Relaxed structures: F-43m ThNiSn(110) on Fd-3m Si(110)

2 cells of ThNiSn(110) on 3 of Si(110), with [001] along [1-1-2]; the film is strained by +1.7% and +1.7% in the plane and −1.3% along its normal. The learned potential PET-MAD placed the film on the substrate, for up to three pairs of terminations. DFT then relaxed up to 6 Å on each side of the interface, with the rest of the substrate held and the rest of the film rigid, and the same atoms of each slab alone.

The interface (6 H, 20 Ni, 72 Si, 20 Sn and 20 Th atoms), relaxed in r2SCAN+rVV10:
138
Lattice="3.8403 5.431 0 -7.6806 5.431 0 0 0 60.48" pbc="T T F"
H 0.008 2.223 7.718
H -5.749 4.58 7.718
H -1.909 4.58 7.718
H 1.932 4.58 7.718
H -3.832 7.654 7.718
H 0.008 7.654 7.718
Si 0.008 1.355 8.934
Si -5.753 5.451 8.933
Si -1.913 5.451 8.933
Si 1.927 5.451 8.933
Si -3.832 6.786 8.934
Si 0.008 6.786 8.934
Si -3.835 2.723 10.834
Si 0.006 2.723 10.834
Si -5.754 4.077 10.832
Si -1.914 4.077 10.832
Si 1.927 4.077 10.832
Si -3.835 8.154 10.834
Si 0.004 1.359 12.746
Si -5.758 5.435 12.748
Si -1.918 5.435 12.748
Si 1.922 5.435 12.748
Si -3.836 6.79 12.746
Si 0.004 6.79 12.746
Si -3.84 2.716 14.661
Si 0 2.716 14.661
Si -5.76 4.073 14.661
Si -1.92 4.073 14.661
Si 1.92 4.073 14.661
Si -3.84 8.146 14.661
Si 0 1.358 16.581
Si -5.76 5.431 16.581
Si -1.92 5.431 16.581
Si 1.92 5.431 16.581
Si -3.84 6.789 16.581
Si 0 6.789 16.581
Si -3.84 2.716 18.501
Si 0 2.716 18.501
Si -5.76 4.073 18.501
Si -1.92 4.073 18.501
Si 1.92 4.073 18.501
Si -3.84 8.146 18.501
Si 0 1.358 20.421
Si -5.76 5.431 20.421
Si -1.92 5.431 20.421
Si 1.92 5.431 20.421
Si -3.84 6.789 20.421
Si 0 6.789 20.421
Si -3.84 2.716 22.341
Si 0 2.716 22.341
Si -5.76 4.073 22.341
Si -1.92 4.073 22.341
Si 1.92 4.073 22.341
Si -3.84 8.146 22.341
Si 0 1.358 24.262
Si -5.76 5.431 24.262
Si -1.92 5.431 24.262
Si 1.92 5.431 24.262
Si -3.84 6.789 24.262
Si 0 6.789 24.262
Si -3.84 8.196 26.087
Si -3.817 2.728 26.202
Si 0.02 2.683 26.231
Si -5.753 4.092 26.199
Si -1.879 4.063 26.178
Si 1.92 4.091 26.221
Si -3.806 6.73 27.859
Si -1.858 5.482 28.045
Si -5.741 5.444 28.146
Si 0.077 6.811 28.148
Si -0.009 1.378 28.242
Si 1.941 5.381 28.218
Si -3.757 8.279 29.497
Si -5.626 4.029 30.011
Si -3.667 2.667 30.144
Si -0.043 2.893 30.096
Si -2.067 4.45 30.127
Si 2.091 4.071 30.229
Th 0.161 5.415 32.059
Ni 1.043 2.624 32.167
Sn -5.491 5.431 32.21
Ni -2.6 5.266 32.308
Th -3.589 8.008 32.255
Sn -1.752 2.685 32.361
Sn 2.027 3.959 34.423
Th 0.185 1.199 34.452
Th -3.719 3.934 34.53
Sn -1.712 6.615 34.479
Ni 1.12 6.631 34.46
Ni -2.681 9.43 34.499
Sn -1.757 2.581 36.75
Ni 1.128 2.59 36.751
Sn -5.598 5.297 36.75
Ni -2.712 5.306 36.751
Th 0.159 5.292 36.75
Th -3.681 8.008 36.75
Th 0.159 1.219 39.033
Th -3.681 3.935 39.033
Sn 2.083 3.939 39.033
Sn -1.757 6.654 39.033
Ni 1.128 6.663 39.034
Ni -2.712 9.379 39.034
Sn -1.757 2.581 41.317
Ni 1.128 2.59 41.317
Sn -5.598 5.297 41.317
Ni -2.712 5.306 41.317
Th 0.159 5.292 41.317
Th -3.681 8.008 41.317
Th 0.159 1.219 43.6
Th -3.681 3.935 43.6
Sn 2.083 3.939 43.6
Sn -1.757 6.654 43.6
Ni 1.128 6.663 43.6
Ni -2.712 9.379 43.6
Sn -1.757 2.581 45.883
Ni 1.128 2.59 45.884
Sn -5.598 5.297 45.883
Ni -2.712 5.306 45.884
Th 0.159 5.292 45.883
Th -3.681 8.008 45.883
Th 0.159 1.219 48.166
Th -3.681 3.935 48.166
Sn 2.083 3.939 48.166
Sn -1.757 6.654 48.166
Ni 1.128 6.663 48.167
Ni -2.712 9.379 48.167
Sn -1.737 2.61 50.449
Sn -5.577 5.325 50.449
Ni 1.105 2.57 50.464
Ni -2.735 5.285 50.464
Th 0.176 5.318 50.488
Th -3.665 8.034 50.488
Ni 1.104 6.636 52.524
Ni -2.736 9.351 52.524
Th 0.195 1.278 52.658
Th -3.645 3.993 52.658
Sn 2.158 4.053 52.769
Sn -1.682 6.769 52.769

The strained slab of F-43m ThNiSn(110) alone (20 Ni, 20 Sn and 20 Th atoms), relaxed in r2SCAN+rVV10:
60
Lattice="3.8403 5.431 0 -7.6806 5.431 0 0 0 34.56" pbc="T T F"
Sn -1.561 2.739 6.971
Sn -5.401 5.455 6.971
Th 0.312 5.387 7.057
Th -3.529 8.102 7.057
Ni 1.275 2.676 7.295
Ni -2.566 5.392 7.295
Ni 1.195 6.636 9.231
Ni -2.646 9.351 9.231
Th 0.289 1.282 9.266
Th -3.551 3.997 9.266
Sn 2.224 4.018 9.305
Sn -1.616 6.734 9.305
Sn -1.646 2.618 11.572
Ni 1.24 2.626 11.573
Sn -5.486 5.333 11.572
Ni -2.601 5.342 11.573
Th 0.271 5.329 11.572
Th -3.57 8.044 11.572
Th 0.271 1.256 13.855
Th -3.57 3.971 13.855
Sn 2.194 3.975 13.855
Sn -1.646 6.691 13.855
Ni 1.24 6.7 13.856
Ni -2.601 9.415 13.856
Sn -1.646 2.618 16.138
Ni 1.24 2.626 16.139
Sn -5.486 5.333 16.138
Ni -2.601 5.342 16.139
Th 0.271 5.329 16.138
Th -3.57 8.044 16.138
Th 0.271 1.256 18.422
Th -3.57 3.971 18.422
Sn 2.194 3.975 18.422
Sn -1.646 6.691 18.422
Ni 1.24 6.7 18.422
Ni -2.601 9.415 18.422
Sn -1.646 2.618 20.705
Ni 1.24 2.626 20.705
Sn -5.486 5.333 20.705
Ni -2.601 5.342 20.705
Th 0.271 5.329 20.705
Th -3.57 8.044 20.705
Th 0.271 1.256 22.988
Th -3.57 3.971 22.988
Sn 2.194 3.975 22.988
Sn -1.646 6.691 22.988
Ni 1.24 6.7 22.989
Ni -2.601 9.415 22.989
Sn -1.626 2.646 25.271
Ni 1.217 2.606 25.286
Ni -2.624 5.322 25.286
Sn -5.466 5.362 25.271
Th 0.287 5.355 25.309
Th -3.553 8.07 25.309
Ni 1.215 6.672 27.346
Ni -2.625 9.387 27.346
Th 0.306 1.314 27.48
Th -3.534 4.03 27.48
Sn 2.27 4.089 27.591
Sn -1.57 6.805 27.591
